Relaxed surfaces of Pd7Se4 (P21212)

Miller indices refer to the conventional cell with roughly a = 7.0 Å, b = 10.4 Å, c = 5.3 Å. A slab's termination, or an adsorbate's site, needn't be the most stable one. Unless it was free, the lattice is the bulk crystal's, which may come from another functional.

A (001) slab (28 Pd and 16 Se atoms), relaxed in RPBE:
44
Lattice="7.1709 0 0 0 10.5166 0 0 0 25.0506" pbc="T T F"
Se 3.585 0 7.235
Se 1.607 4.15 7.966
Se 5.564 6.367 7.966
Se 0 0 8.244
Pd 2.027 1.758 8.267
Pd 5.144 8.758 8.267
Pd 6.327 4.081 8.966
Pd 3.585 5.258 8.957
Pd 0.844 6.435 8.966
Pd 4.921 0.953 9.077
Pd 2.25 9.564 9.077
Pd 1.52 4.191 10.588
Pd 5.651 6.325 10.588
Pd 0 0 10.769
Se 6.001 2.379 10.777
Se 1.17 8.137 10.777
Pd 2.662 1.284 10.884
Pd 4.508 9.232 10.884
Se 3.585 5.258 11.629
Se 0 5.258 12.362
Pd 0.677 2.347 12.542
Pd 4.263 2.911 12.509
Pd 2.908 7.605 12.509
Pd 6.494 8.17 12.542
Se 3.585 0 12.689
Se 0 0 13.422
Pd 6.248 3.974 14.166
Pd 0.923 6.543 14.166
Se 2.416 2.879 14.273
Pd 3.585 5.258 14.281
Se 4.755 7.638 14.273
Pd 5.106 1.067 14.462
Pd 2.065 9.45 14.462
Pd 1.335 4.306 15.974
Pd 5.835 6.211 15.974
Pd 0 0 16.093
Pd 2.741 1.177 16.085
Pd 4.43 9.34 16.085
Pd 5.612 3.5 16.783
Se 3.585 5.258 16.807
Pd 1.559 7.017 16.783
Se 5.192 1.108 17.084
Se 1.979 9.408 17.084
Se 0 5.258 17.815

A (001) slab with C added as an adsorbate (1 C, 28 Pd and 16 Se atoms), relaxed in RPBE with the first 33 atoms held:
45
Lattice="7.1709 0 0 0 10.5166 0 0 0 25.0506" pbc="T T F"
Se 3.585 0 5.985
Se 1.607 4.15 6.716
Se 5.564 6.367 6.716
Se 0 0 6.994
Pd 2.027 1.758 7.017
Pd 5.144 8.758 7.017
Pd 6.327 4.081 7.716
Pd 3.585 5.258 7.707
Pd 0.844 6.435 7.716
Pd 4.921 0.953 7.827
Pd 2.25 9.564 7.827
Pd 1.52 4.191 9.338
Pd 5.651 6.325 9.338
Pd 0 0 9.519
Se 6.001 2.379 9.527
Se 1.17 8.137 9.527
Pd 2.662 1.284 9.634
Pd 4.508 9.232 9.634
Se 3.585 5.258 10.379
Se 0 5.258 11.112
Pd 0.677 2.347 11.292
Pd 4.263 2.911 11.259
Pd 2.908 7.605 11.259
Pd 6.494 8.17 11.292
Se 3.585 0 11.439
Se 0 0 12.172
Pd 6.248 3.974 12.916
Pd 0.923 6.543 12.916
Se 2.416 2.879 13.023
Pd 3.585 5.258 13.031
Se 4.755 7.638 13.023
Pd 5.106 1.067 13.212
Pd 2.065 9.45 13.212
Pd 2.749 1.212 14.811
Pd 1.304 4.494 14.835
C 0.607 6.36 14.827
Pd 4.412 9.322 14.832
Pd 0.008 10.509 14.816
Pd 5.839 6.106 14.886
Pd 4.828 3.06 15.292
Pd 2.187 7.397 15.252
Se 3.599 5.264 15.771
Se 5.246 0.784 16.063
Se 1.948 9.73 16.106
Se 6.598 4.282 16.491

A (001) slab with C added as an adsorbate (1 C, 28 Pd and 16 Se atoms), relaxed in RPBE with the first 33 atoms held:
45
Lattice="7.1709 0 0 0 10.5166 0 0 0 25.0506" pbc="T T F"
Se 3.585 0 5.985
Se 1.607 4.15 6.716
Se 5.564 6.367 6.716
Se 0 0 6.994
Pd 2.027 1.758 7.017
Pd 5.144 8.758 7.017
Pd 6.327 4.081 7.716
Pd 3.585 5.258 7.707
Pd 0.844 6.435 7.716
Pd 4.921 0.953 7.827
Pd 2.25 9.564 7.827
Pd 1.52 4.191 9.338
Pd 5.651 6.325 9.338
Pd 0 0 9.519
Se 6.001 2.379 9.527
Se 1.17 8.137 9.527
Pd 2.662 1.284 9.634
Pd 4.508 9.232 9.634
Se 3.585 5.258 10.379
Se 0 5.258 11.112
Pd 0.677 2.347 11.292
Pd 4.263 2.911 11.259
Pd 2.908 7.605 11.259
Pd 6.494 8.17 11.292
Se 3.585 0 11.439
Se 0 0 12.172
Pd 6.248 3.974 12.916
Pd 0.923 6.543 12.916
Se 2.416 2.879 13.023
Pd 3.585 5.258 13.031
Se 4.755 7.638 13.023
Pd 5.106 1.067 13.212
Pd 2.065 9.45 13.212
Pd 0.484 1.548 14.599
Pd 1.378 4.338 14.742
Pd 5.855 6.214 14.702
Pd 4.135 9.315 14.919
Pd 3.272 1.846 15.195
C 2.129 9.127 15.219
Pd 1.556 7.281 15.446
Pd 5.625 3.504 15.582
Se 3.676 5.129 15.573
Se 5.537 1.025 15.793
Se 1.744 0.098 16.29
Se 0.081 5.397 16.541

A (001) slab (28 Pd and 16 Se atoms), relaxed in RPBE with the first 33 atoms held:
44
Lattice="7.1709 0 0 0 10.5166 0 0 0 25.0506" pbc="T T F"
Se 3.585 0 5.985
Se 1.607 4.15 6.716
Se 5.564 6.367 6.716
Se 0 0 6.994
Pd 2.027 1.758 7.017
Pd 5.144 8.758 7.017
Pd 6.327 4.081 7.716
Pd 3.585 5.258 7.707
Pd 0.844 6.435 7.716
Pd 4.921 0.953 7.827
Pd 2.25 9.564 7.827
Pd 1.52 4.191 9.338
Pd 5.651 6.325 9.338
Pd 0 0 9.519
Se 6.001 2.379 9.527
Se 1.17 8.137 9.527
Pd 2.662 1.284 9.634
Pd 4.508 9.232 9.634
Se 3.585 5.258 10.379
Se 0 5.258 11.112
Pd 0.677 2.347 11.292
Pd 4.263 2.911 11.259
Pd 2.908 7.605 11.259
Pd 6.494 8.17 11.292
Se 3.585 0 11.439
Se 0 0 12.172
Pd 6.248 3.974 12.916
Pd 0.923 6.543 12.916
Se 2.416 2.879 13.023
Pd 3.585 5.258 13.031
Se 4.755 7.638 13.023
Pd 5.106 1.067 13.212
Pd 2.065 9.45 13.212
Pd 1.322 4.396 14.69
Pd 5.803 6.155 14.746
Pd 2.758 1.219 14.837
Pd 7.167 10.42 14.814
Pd 4.412 9.307 14.853
Pd 2.242 7.355 15.144
Pd 4.887 3.163 15.255
Se 3.515 5.303 15.65
Se 5.244 0.855 15.965
Se 1.969 9.621 16.011
Se 6.706 4.52 16.315

A (001) slab with H added as an adsorbate (1 H, 28 Pd and 16 Se atoms), relaxed in r2SCAN with the first 25 atoms held:
45
Lattice="7.0384 0 0 0 10.36 0 0 0 24.8797" pbc="T T F"
Se 3.519 0 5.981
Se 1.571 4.091 6.698
Se 5.467 6.269 6.698
Se 0 0 6.967
Pd 1.985 1.736 7.011
Pd 5.054 8.624 7.011
Pd 6.188 4.021 7.69
Pd 3.519 5.18 7.7
Pd 0.851 6.339 7.69
Pd 4.817 0.949 7.806
Pd 2.221 9.411 7.806
Pd 1.472 4.128 9.29
Pd 5.566 6.232 9.29
Pd 0 0 9.467
Se 5.9 2.344 9.469
Se 1.139 8.016 9.469
Pd 2.599 1.287 9.562
Pd 4.439 9.073 9.562
Se 3.519 5.18 10.305
Se 0 5.18 11.054
Pd 0.666 2.319 11.211
Pd 4.185 2.861 11.168
Pd 2.854 7.499 11.168
Pd 6.373 8.041 11.211
Se 3.519 0 11.326
Se 6.987 0.025 12.058
Pd 6.144 3.896 12.824
Se 2.404 2.817 12.917
Pd 3.566 5.144 12.925
Pd 0.972 6.447 12.859
Se 4.656 7.496 12.889
Pd 1.932 9.313 13.04
Pd 4.913 1.024 13.099
Pd 5.815 6.126 14.504
Pd 4.175 9.085 14.638
Pd 2.592 1.088 14.672
Pd 1.42 4.196 14.68
Pd 6.917 10.342 14.651
Pd 2.268 7.12 15.173
H 0.375 2.912 15.267
Pd 5.847 3.468 15.436
Se 3.75 5.031 15.453
Se 5.007 1.191 15.614
Se 1.762 9.386 15.81
Se 0.423 5.786 16.219

A (001) slab with H added as an adsorbate (1 H, 28 Pd and 16 Se atoms), relaxed in r2SCAN with the first 25 atoms held:
45
Lattice="7.0384 0 0 0 10.36 0 0 0 24.8797" pbc="T T F"
Se 3.519 0 5.981
Se 1.571 4.091 6.698
Se 5.467 6.269 6.698
Se 0 0 6.967
Pd 1.985 1.736 7.011
Pd 5.054 8.624 7.011
Pd 6.188 4.021 7.69
Pd 3.519 5.18 7.7
Pd 0.851 6.339 7.69
Pd 4.817 0.949 7.806
Pd 2.221 9.411 7.806
Pd 1.472 4.128 9.29
Pd 5.566 6.232 9.29
Pd 0 0 9.467
Se 5.9 2.344 9.469
Se 1.139 8.016 9.469
Pd 2.599 1.287 9.562
Pd 4.439 9.073 9.562
Se 3.519 5.18 10.305
Se 0 5.18 11.054
Pd 0.666 2.319 11.211
Pd 4.185 2.861 11.168
Pd 2.854 7.499 11.168
Pd 6.373 8.041 11.211
Se 3.519 0 11.326
Se 0.019 10.352 12.022
Pd 6.075 3.894 12.847
Pd 0.871 6.455 12.848
Se 2.387 2.849 12.864
Pd 3.448 5.205 12.918
Se 4.652 7.522 12.899
Pd 5.103 1.07 13.108
Pd 2.063 9.39 13.071
Pd 1.239 4.178 14.514
Pd 5.613 6.121 14.595
Pd 4.379 9.23 14.612
Pd 2.699 1.274 14.713
Pd 0.081 10.24 14.803
H 1.013 1.306 14.895
Pd 4.737 3.254 15.141
Se 3.311 5.36 15.439
Pd 1.147 6.742 15.479
Se 2.018 8.956 15.592
Se 5.155 0.941 15.789
Se 6.61 4.622 16.213

A (001) slab with H added as an adsorbate (1 H, 28 Pd and 16 Se atoms), relaxed in r2SCAN with the first 25 atoms held:
45
Lattice="7.0384 0 0 0 10.36 0 0 0 24.8797" pbc="T T F"
Se 3.519 0 5.981
Se 1.571 4.091 6.698
Se 5.467 6.269 6.698
Se 0 0 6.967
Pd 1.985 1.736 7.011
Pd 5.054 8.624 7.011
Pd 6.188 4.021 7.69
Pd 3.519 5.18 7.7
Pd 0.851 6.339 7.69
Pd 4.817 0.949 7.806
Pd 2.221 9.411 7.806
Pd 1.472 4.128 9.29
Pd 5.566 6.232 9.29
Pd 0 0 9.467
Se 5.9 2.344 9.469
Se 1.139 8.016 9.469
Pd 2.599 1.287 9.562
Pd 4.439 9.073 9.562
Se 3.519 5.18 10.305
Se 0 5.18 11.054
Pd 0.666 2.319 11.211
Pd 4.185 2.861 11.168
Pd 2.854 7.499 11.168
Pd 6.373 8.041 11.211
Se 3.519 0 11.326
Se 0 0 12.083
Pd 6.121 3.894 12.817
Pd 0.917 6.466 12.817
Se 2.371 2.856 12.897
Pd 3.519 5.18 12.91
Se 4.667 7.504 12.897
Pd 5 1.054 13.097
Pd 2.038 9.306 13.097
Pd 1.296 4.23 14.572
Pd 5.742 6.13 14.572
Pd 2.606 1.161 14.651
Pd 4.432 9.199 14.651
Pd 0 0 14.898
Pd 5.528 3.458 15.372
Se 3.519 5.18 15.411
Pd 1.51 6.902 15.372
Se 4.957 1.142 15.667
Se 2.081 9.218 15.667
H 0 0 16.432
Se 0 5.18 16.416

A (001) slab (28 Pd and 16 Se atoms), relaxed in r2SCAN with the first 25 atoms held:
44
Lattice="7.0384 0 0 0 10.36 0 0 0 24.8797" pbc="T T F"
Se 3.519 0 5.981
Se 1.571 4.091 6.698
Se 5.467 6.269 6.698
Se 0 0 6.967
Pd 1.985 1.736 7.011
Pd 5.054 8.624 7.011
Pd 6.188 4.021 7.69
Pd 3.519 5.18 7.7
Pd 0.851 6.339 7.69
Pd 4.817 0.949 7.806
Pd 2.221 9.411 7.806
Pd 1.472 4.128 9.29
Pd 5.566 6.232 9.29
Pd 0 0 9.467
Se 5.9 2.344 9.469
Se 1.139 8.016 9.469
Pd 2.599 1.287 9.562
Pd 4.439 9.073 9.562
Se 3.519 5.18 10.305
Se 0 5.18 11.054
Pd 0.666 2.319 11.211
Pd 4.185 2.861 11.168
Pd 2.854 7.499 11.168
Pd 6.373 8.041 11.211
Se 3.519 0 11.326
Se 6.997 0.019 12.048
Pd 0.962 6.462 12.846
Se 2.389 2.84 12.914
Pd 6.156 3.908 12.851
Pd 3.576 5.165 12.907
Se 4.67 7.517 12.882
Pd 4.939 0.961 13.082
Pd 1.938 9.329 13.058
Pd 5.799 6.174 14.518
Pd 2.695 1.139 14.648
Pd 1.405 4.239 14.61
Pd 0.007 0.23 14.665
Pd 4.13 9.039 14.651
Pd 2.183 7.128 15.188
Se 3.701 5.043 15.424
Pd 5.839 3.637 15.492
Se 5.099 1.367 15.567
Se 1.798 9.435 15.793
Se 0.384 5.702 16.254

A (001) slab with S added as an adsorbate (28 Pd, 1 S and 16 Se atoms), relaxed in r2SCAN with the first 25 atoms held:
45
Lattice="7.0384 0 0 0 10.36 0 0 0 24.8797" pbc="T T F"
Se 3.519 0 5.981
Se 1.571 4.091 6.698
Se 5.467 6.269 6.698
Se 0 0 6.967
Pd 1.985 1.736 7.011
Pd 5.054 8.624 7.011
Pd 6.188 4.021 7.69
Pd 3.519 5.18 7.7
Pd 0.851 6.339 7.69
Pd 4.817 0.949 7.806
Pd 2.221 9.411 7.806
Pd 1.472 4.128 9.29
Pd 5.566 6.232 9.29
Pd 0 0 9.467
Se 5.9 2.344 9.469
Se 1.139 8.016 9.469
Pd 2.599 1.287 9.562
Pd 4.439 9.073 9.562
Se 3.519 5.18 10.305
Se 0 5.18 11.054
Pd 0.666 2.319 11.211
Pd 4.185 2.861 11.168
Pd 2.854 7.499 11.168
Pd 6.373 8.041 11.211
Se 3.519 0 11.326
Se 0.09 10.329 12.088
Pd 0.911 6.501 12.804
Se 4.644 7.462 12.841
Se 2.371 2.884 12.912
Pd 6.051 3.943 12.854
Pd 3.463 5.214 12.95
Pd 5.075 0.957 13.093
Pd 2.186 9.305 13.142
Pd 1.159 4.302 14.51
Pd 2.81 1.242 14.658
Pd 5.598 6.211 14.764
Pd 4.536 9.053 14.776
Pd 0.172 10.19 14.804
Pd 4.631 3.332 15.061
Pd 1.258 7.08 15.397
Se 3.158 5.441 15.476
Se 5.244 1.072 15.652
Se 2.256 9.317 15.732
S 6.344 8.171 15.976
Se 6.499 4.462 16.185
